Relaxed structures from a DFT study of interstitial H near the interface of SiO2 on the polar faces of 4H-SiC

They can include metastable forms and reference structures, such as a clean host or a free molecule. Learned potentials proposed many of the starting structures, and made any amorphous part.

A periodic cell (C182H17O126Si240, net moment 1 μB), relaxed in HSE06:
565
Lattice="10.6704 11.089 0 -11.524 11.089 0 -0.8096 0.6209 25.9901" pbc="T T T"
C 4.058 4.634 0.515
C 3.629 15.723 0.513
C 3.165 7.625 0.637
C 2.738 18.713 0.64
C 0.968 5.301 0.733
C -4.945 6.863 0.715
C 6.153 6.863 0.715
C -2.827 9.032 0.716
C 8.271 9.031 0.714
C -3.562 12.136 0.749
C 7.535 12.136 0.742
C -6.59 12.723 0.664
C 4.506 12.722 0.658
C 0.541 16.389 0.739
C 1.886 2.381 0.775
C -1.084 3.052 0.802
C -1.915 6.068 0.814
C 0.179 8.291 0.816
C -5.794 9.817 0.797
C 5.304 9.817 0.791
C -8.78 10.56 0.776
C 2.315 10.562 0.772
C -0.676 11.204 0.782
C 10.423 11.203 0.78
C 1.457 13.471 0.776
C -1.512 14.142 0.809
C -4.493 14.979 0.795
C 6.603 14.98 0.789
C -2.341 17.157 0.82
C -0.246 19.378 0.82
Si 2.75 5.852 1.181
Si -7.897 13.987 1.246
Si 3.198 13.987 1.244
Si 2.322 16.94 1.184
Si -6.224 8.086 1.344
Si 4.873 8.086 1.342
Si -4.066 10.328 1.288
Si 7.032 10.327 1.282
Si -5.79 16.218 1.306
Si 5.306 16.219 1.302
Si 0.606 3.58 1.396
Si -2.362 4.32 1.399
Si -0.229 6.585 1.444
Si -3.247 7.322 1.358
Si 1.892 8.82 1.352
Si -1.119 9.502 1.389
Si -7.064 11.044 1.377
Si 4.032 11.044 1.37
Si -10.066 11.751 1.394
Si 1.03 11.752 1.394
Si -4.928 13.265 1.368
Si 6.168 13.265 1.36
Si 0.178 14.669 1.403
Si -2.788 15.409 1.407
Si -3.672 18.411 1.36
Si 1.466 19.907 1.358
Si -1.544 20.589 1.389
Si -1.893 12.455 1.516
Si 9.204 12.455 1.509
Si -0.655 17.673 1.452
C 2.75 5.843 3.131
C 2.321 16.932 3.136
C -3.224 7.32 3.239
C -6.222 8.073 3.227
C 4.876 8.072 3.224
C 1.903 8.806 3.237
C -4.065 10.315 3.205
C 7.033 10.313 3.198
C 4.033 11.037 3.246
C 6.165 13.241 3.243
C -7.904 13.987 3.172
C 3.191 13.989 3.17
C -5.797 16.2 3.205
C 5.298 16.201 3.201
C -3.649 18.408 3.242
C 1.477 19.893 3.244
C 0.618 3.609 3.271
C -2.364 4.358 3.269
C -0.224 6.572 3.295
C -1.101 9.523 3.269
C -7.063 11.036 3.254
C -10.056 11.757 3.271
C 1.039 11.759 3.271
C -1.924 12.479 3.349
C 9.174 12.477 3.341
C -4.93 13.241 3.252
C 0.19 14.699 3.279
C -2.79 15.447 3.278
C -0.65 17.66 3.303
C -1.526 20.61 3.268
Si 2.34 4.126 3.826
Si 4.447 6.341 3.829
Si -4.508 8.573 3.842
Si 6.591 8.571 3.841
Si 4.88 14.477 3.847
Si 1.911 15.215 3.832
Si 4.018 17.431 3.83
Si 0.209 1.896 3.926
Si -0.654 4.844 3.895
Si -3.663 5.595 3.857
Si 1.495 7.072 3.852
Si -1.519 7.805 3.892
Si -7.493 9.308 3.875
Si 3.604 9.308 3.867
Si 0.616 10.027 3.884
Si -2.374 10.753 3.911
Si 8.725 10.751 3.904
Si -5.355 11.52 3.874
Si 5.742 11.519 3.863
Si -8.34 12.268 3.864
Si 2.756 12.269 3.86
Si -0.219 12.986 3.934
Si -3.228 13.724 3.905
Si 7.869 13.723 3.893
Si -6.216 14.477 3.853
Si -1.081 15.933 3.907
Si -4.088 16.684 3.865
Si 1.068 18.161 3.863
Si -1.944 18.893 3.897
Si 0.19 21.115 3.887
C 2.343 4.125 5.734
C -3.658 5.597 5.747
C 4.454 6.342 5.732
C 1.492 7.074 5.744
C -4.51 8.568 5.739
C 6.591 8.565 5.739
C 4.883 14.471 5.744
C 1.911 15.215 5.744
C 4.023 17.433 5.732
C 0.2 1.897 5.797
C -0.656 4.849 5.771
C -1.515 7.808 5.771
C -7.492 9.306 5.768
C 3.606 9.305 5.757
C 0.619 10.03 5.775
C -2.375 10.76 5.791
C 8.724 10.754 5.781
C -5.355 11.51 5.766
C 5.741 11.507 5.751
C -8.341 12.261 5.763
C 2.756 12.263 5.759
C -0.228 12.988 5.806
C -3.229 13.724 5.785
C 7.868 13.721 5.771
C -6.212 14.47 5.751
C -1.085 15.939 5.785
C -4.083 16.685 5.756
C 1.063 18.162 5.758
C -1.94 18.896 5.778
C 0.195 21.119 5.778
Si 0.64 3.628 6.379
Si -2.371 4.362 6.371
Si 2.76 5.844 6.377
Si -0.218 6.579 6.367
Si -3.235 7.329 6.361
Si -6.214 8.068 6.373
Si 4.883 8.068 6.366
Si 1.906 8.798 6.384
Si -1.088 9.532 6.399
Si -4.084 10.28 6.402
Si 7.013 10.279 6.391
Si -7.061 11.028 6.397
Si 4.036 11.027 6.386
Si -10.043 11.757 6.405
Si 1.055 11.757 6.402
Si -1.946 12.491 6.403
Si 9.151 12.484 6.384
Si -4.939 13.231 6.392
Si 6.157 13.228 6.374
Si -7.912 13.98 6.388
Si 3.185 13.982 6.386
Si 0.207 14.717 6.398
Si -2.799 15.452 6.389
Si -5.794 16.198 6.369
Si 5.3 16.201 6.36
Si 2.333 16.933 6.388
Si -0.648 17.667 6.385
Si -3.658 18.415 6.371
Si 1.479 19.887 6.396
Si -1.512 20.621 6.4
C -2.367 4.358 8.246
C -0.214 6.583 8.24
C -3.237 7.335 8.234
C 5.298 16.203 8.241
C -3.657 18.421 8.248
C 0.645 3.628 8.254
C 2.755 5.843 8.269
C -6.212 8.066 8.266
C 4.884 8.068 8.255
C -9.192 8.798 8.286
C 1.906 8.797 8.271
C -1.087 9.537 8.279
C -4.084 10.283 8.29
C 7.013 10.285 8.277
C -7.062 11.025 8.293
C 4.035 11.023 8.278
C -10.044 11.76 8.293
C 1.055 11.758 8.286
C -1.946 12.492 8.279
C 9.151 12.481 8.254
C -4.941 13.224 8.277
C 6.153 13.218 8.254
C -7.91 13.971 8.283
C 3.186 13.976 8.281
C 0.207 14.717 8.281
C -2.796 15.451 8.266
C -5.795 16.197 8.254
C 2.331 16.932 8.283
C -0.646 17.669 8.263
C -1.508 20.626 8.281
Si -1.056 3.106 8.844
Si -1.936 6.117 8.819
Si 6.564 14.949 8.83
Si 1.05 5.347 8.902
Si -4.934 6.833 8.886
Si -7.908 7.567 8.918
Si 3.187 7.566 8.904
Si 0.198 8.301 8.893
Si -2.801 9.047 8.9
Si -5.789 9.785 8.924
Si 5.309 9.787 8.911
Si -8.765 10.524 8.919
Si 2.334 10.522 8.906
Si -11.76 11.267 8.906
Si -0.66 11.267 8.903
Si -3.651 12.008 8.925
Si 7.448 12.011 8.908
Si -6.637 12.744 8.95
Si 4.456 12.742 8.933
Si -9.613 13.49 8.923
Si 1.485 13.488 8.919
Si -1.502 14.213 8.894
Si -4.519 14.952 8.869
Si -7.499 15.695 8.904
Si 3.606 15.698 8.915
Si 0.626 16.438 8.92
Si -2.365 17.193 8.858
Si -5.364 17.926 8.879
Si -0.23 19.387 8.91
Si -3.225 20.145 8.89
C -1.043 3.093 10.702
C -1.937 6.121 10.664
C -4.529 14.946 10.733
C 6.556 14.94 10.678
C -2.369 17.2 10.72
C 1.045 5.341 10.807
C -4.932 6.832 10.78
C -7.903 7.568 10.821
C 3.19 7.566 10.805
C 0.195 8.292 10.78
C -2.801 9.044 10.792
C -5.787 9.784 10.826
C 5.311 9.788 10.811
C -8.767 10.524 10.806
C 2.334 10.519 10.79
C -11.762 11.275 10.796
C -0.659 11.27 10.785
C -3.643 12.009 10.829
C 7.453 12.02 10.814
C -9.614 13.497 10.827
C 1.487 13.49 10.814
C -1.502 14.213 10.778
C -7.507 15.694 10.795
C 3.612 15.698 10.819
C 0.628 16.431 10.824
C -5.367 17.929 10.764
C -0.234 19.376 10.803
C -3.225 20.157 10.771
C -6.634 12.743 10.883
C 4.456 12.74 10.858
Si -2.364 4.354 11.083
Si -2.818 15.469 11.266
Si -1.509 1.427 11.447
Si 0.604 3.62 11.45
Si -5.325 5.094 11.382
Si 2.753 5.843 11.436
Si -0.261 6.56 11.386
Si -3.216 7.298 11.381
Si 4.895 8.067 11.446
Si -9.199 8.798 11.421
Si 1.898 8.796 11.405
Si -1.08 9.539 11.383
Si -4.076 10.278 11.438
Si 7.02 10.292 11.424
Si -10.05 11.765 11.406
Si 1.054 11.756 11.393
Si -1.929 12.499 11.447
Si 6.18 13.258 11.441
Si 0.194 14.703 11.449
Si -5.787 16.192 11.351
Si -0.682 17.639 11.425
Si -3.652 18.423 11.351
Si -1.51 20.633 11.391
Si -6.196 8.061 11.463
Si -7.073 10.998 11.485
Si 4.025 10.999 11.468
Si -4.903 13.252 11.479
Si -7.923 13.992 11.498
Si 3.177 13.988 11.491
Si 2.341 16.933 11.453
C -2.356 4.336 12.805
C -2.848 15.492 13.054
C 1.07 11.746 13.246
C -5.796 16.191 13.198
C -3.648 18.445 13.212
C -5.277 5.083 13.26
C 2.757 5.861 13.338
C -0.292 6.526 13.284
C -3.197 7.265 13.274
C -9.216 8.795 13.293
C 1.88 8.788 13.276
C -1.073 9.542 13.25
C -4.073 10.274 13.323
C 7.016 10.306 13.31
C -10.045 11.765 13.261
C -0.706 17.593 13.338
C -1.506 20.64 13.259
C -1.512 1.451 13.421
C 0.565 3.622 13.401
C -6.177 8.055 13.402
C 4.906 8.066 13.382
C -7.074 10.979 13.405
C 4.026 10.98 13.389
C -1.906 12.498 13.378
C -4.866 13.262 13.423
C 6.198 13.274 13.37
C 0.183 14.682 13.36
C 2.363 16.947 13.354
C -7.932 14.012 13.461
C 3.168 14.005 13.452
Si -4.076 16.703 13.742
Si -0.902 4.788 13.834
Si -3.457 5.434 13.781
Si -1.503 7.805 13.834
Si -1.94 18.894 13.834
Si -2.739 2.88 13.863
Si -6.538 6.298 13.916
Si 4.507 6.314 13.893
Si 1.408 7.07 13.88
Si 6.643 8.568 13.932
Si -10.479 10.044 13.879
Si 0.626 10.032 13.867
Si -2.355 10.754 13.908
Si 8.729 10.774 13.919
Si 2.746 12.23 13.947
Si -6.159 14.516 13.947
Si 4.929 14.506 13.95
Si -1.239 15.807 13.917
Si 1.002 18.161 13.903
Si 0.226 1.871 13.986
Si 2.245 4.196 14.032
Si -4.432 8.522 13.953
Si -7.539 9.214 14.035
Si 3.551 9.219 14.019
Si -5.35 11.512 13.973
Si 5.743 11.532 13.954
Si -8.36 12.237 13.959
Si -0.176 12.934 13.965
Si -3.072 13.885 13.958
Si 1.837 15.276 14.023
C -2.375 4.404 15.121
H 1.255 7.144 15.328
H 0.859 18.243 15.35
C -2.115 14.874 15.382
O -6.301 6.159 15.543
O 4.757 6.176 15.518
O -1.557 7.937 15.464
O -10.429 10.212 15.523
O 0.69 10.187 15.512
O -2.35 10.506 15.543
O 8.73 10.506 15.547
O -2.025 19.012 15.461
O 0.425 1.654 15.646
O 1.988 4.487 15.646
O -4.102 8.559 15.582
O 6.966 8.579 15.562
O 3.326 8.94 15.637
O -5.461 11.504 15.588
O 5.637 11.543 15.571
O -8.574 12.117 15.588
O 2.541 12.102 15.577
O 0.013 12.702 15.625
O 5.093 14.717 15.579
O -5.96 14.758 15.568
O 1.559 15.57 15.638
O -7.767 8.933 15.652
H -2.832 15.544 15.864
Si -2.606 8.997 16.114
Si -3.062 20.086 16.108
H -2.392 4.444 16.206
Si -9.998 11.63 16.212
Si 1.121 11.607 16.199
H -1.522 14.404 16.156
Si -6.324 16.039 16.488
Si 4.757 15.998 16.509
H -0.705 1.762 17.083
Si 2.411 5.136 17.078
O 2.442 6.751 17.073
Si -8.023 8.24 17.111
Si 3.076 8.245 17.097
Si -5.31 11.823 17.148
Si 5.787 11.84 17.137
H -1.184 12.669 17.101
Si 1.97 16.216 17.078
O 2.019 17.83 17.086
O -4.079 12.848 17.329
O 7.018 12.863 17.323
O 3.447 15.646 17.383
O -7.63 15.664 17.368
O -4.834 5.274 17.647
O -5.254 16.403 17.636
O -2.348 8.939 17.682
O -6.645 12.54 17.733
O 4.454 12.552 17.736
O -2.792 20.023 17.673
O -6.571 8.184 17.804
O 4.531 8.188 17.783
O -9.877 11.489 17.812
O 1.226 11.479 17.801
O -1.086 1.544 17.942
O -5.035 10.398 17.873
O 6.058 10.406 17.851
O -1.527 12.575 17.995
O -9.024 9.091 18.058
O 2.08 9.09 18.055
O 1.525 4.594 18.317
O 1.076 15.671 18.311
Si -2.933 13.226 18.401
Si 8.176 13.245 18.381
O -2.387 3.778 18.503
O -2.812 14.845 18.523
Si -5.526 9.063 18.649
Si 5.572 9.07 18.631
O -2.153 6.476 18.707
O -2.584 17.558 18.698
Si -2.71 7.984 18.929
Si -9.62 10.318 18.93
Si 1.479 10.313 18.928
Si -3.142 19.066 18.921
O -4.32 8.066 19.043
O -4.751 19.16 19.039
Si -6.97 13.307 19.126
Si 4.117 13.306 19.134
Si -5.228 5.036 19.241
Si -5.653 16.133 19.225
O -8.528 13.701 19.269
O 2.556 13.693 19.27
O -6.036 14.575 19.375
O 5.043 14.575 19.407
Si -2.409 5.069 19.481
Si -2.838 16.153 19.479
Si 1.892 3.718 19.643
Si 1.452 14.8 19.64
H -6.276 5.936 19.712
O 0.071 10.018 19.652
H -6.71 17.017 19.706
O -0.355 21.109 19.656
O -3.381 12.547 19.799
O 7.745 12.552 19.778
O -6.234 9.553 20
O 4.86 9.557 19.981
O -3.884 5.225 20.125
O -8.582 10.663 20.146
O 2.511 10.657 20.148
O -4.315 16.319 20.117
O 0.534 3.017 20.175
O 0.095 14.101 20.178
O -2.471 19.674 20.243
O -2.048 8.594 20.253
O -6.56 12.256 20.274
O 4.529 12.253 20.277
O -1.32 4.844 20.644
O -1.75 15.94 20.647
Si -7.037 10.772 20.665
Si 4.058 10.766 20.662
Si -1.005 9.688 20.81
Si -1.436 20.77 20.807
O 2.44 4.66 20.871
O 2.003 15.748 20.864
Si -0.509 3.595 21.283
O -1.851 10.974 21.307
O 9.238 10.964 21.302
Si -2.854 12.249 21.288
Si 8.249 12.249 21.276
Si -0.945 14.687 21.286
O -1.54 2.448 21.729
O -1.979 13.544 21.734
O 1.058 6.695 21.764
O 0.628 17.784 21.764
O -0.239 9.009 22.067
O -0.673 20.094 22.067
Si 1.659 5.244 22.173
O -6.583 10.696 22.219
O 4.523 10.683 22.213
O -4.169 12.023 22.225
O 6.925 12.029 22.205
Si 1.229 16.331 22.17
O 0.419 4.214 22.479
O -0.012 15.303 22.48
Si 0.198 7.633 22.763
Si -0.231 18.72 22.765
Si -5.475 11.531 23.073
Si 5.626 11.53 23.062
O -1.12 6.789 23.223
O -1.548 17.876 23.228
O 2.536 5.493 23.511
O 2.11 16.578 23.505
O 4.795 12.655 23.841
O -6.298 12.661 23.851
O 1.149 7.921 24.047
O 0.721 19.009 24.049
O -2.264 4.462 24.127
O -2.693 15.551 24.134
O -7.404 14.79 24.247
O 3.697 14.789 24.244
O -1.341 2.033 24.339
O -6.025 5.997 24.327
O -7.166 8.187 24.289
O -4.423 8.248 24.308
O 3.934 8.189 24.289
O -4.941 10.648 24.303
O 6.168 10.653 24.294
O -1.768 13.125 24.342
O -6.451 17.086 24.328
O -4.85 19.338 24.307
O -8.719 10.118 24.355
O 2.377 10.12 24.352
O -2.392 10.383 24.362
O -11.098 11.253 24.356
O -0.005 11.252 24.355
O -8.895 12.672 24.389
O 2.199 12.674 24.384
O -2.813 21.468 24.361
Si -1.504 5.877 24.492
Si -1.932 16.966 24.498
Si -7.846 16.264 24.619
Si 3.251 16.263 24.615
Si -5.784 7.517 24.839
Si 5.315 7.517 24.839
Si -8.661 8.564 24.781
Si 2.438 8.566 24.779
Si 7.313 9.677 24.849
Si -7.442 13.294 24.77
Si 3.654 13.292 24.762
Si -3.788 9.677 24.852
Si -9.598 11.324 24.925
Si 1.496 11.326 24.921
Si -1.469 11.633 24.911
Si 9.632 11.631 24.909
Si -2.3 3.123 25.069
Si -2.727 14.213 25.076
O -0.097 5.666 25.312
O -0.525 16.755 25.318
O -2.54 6.765 25.372
O -4.075 13.232 25.365
O 7.02 13.234 25.358
O -2.967 17.854 25.379
H 0.996 3.01 25.671
H -0.652 8.869 25.711
H 4.465 10.448 25.689
H -6.632 10.45 25.695
H 0.562 14.102 25.672
H -5.271 15.586 25.691
H 5.823 15.589 25.685
H -1.074 19.951 25.716
